Relaxed crystal structures

AgAl3As2Te2 (Cm), relaxed in r2SCAN:
{"group": "Cm", "cell": {"a": 13.912, "b": 4.152, "c": 7.451, "beta": 99.57}, "sites": [["Ag", "2a", 0, 0, 0], ["Al", "2a", 0.2286, 0, 0.7465], ["Al", "2a", 0.4975, 0, 0.541], ["Al", "2a", 0.7483, 0, 0.3052], ["As", "2a", 0.0538, 0, 0.6957], ["As", "2a", 0.3142, 0, 0.472], ["Te", "2a", 0.5607, 0, 0.2304], ["Te", "2a", 0.7973, 0, 0.9615]]}
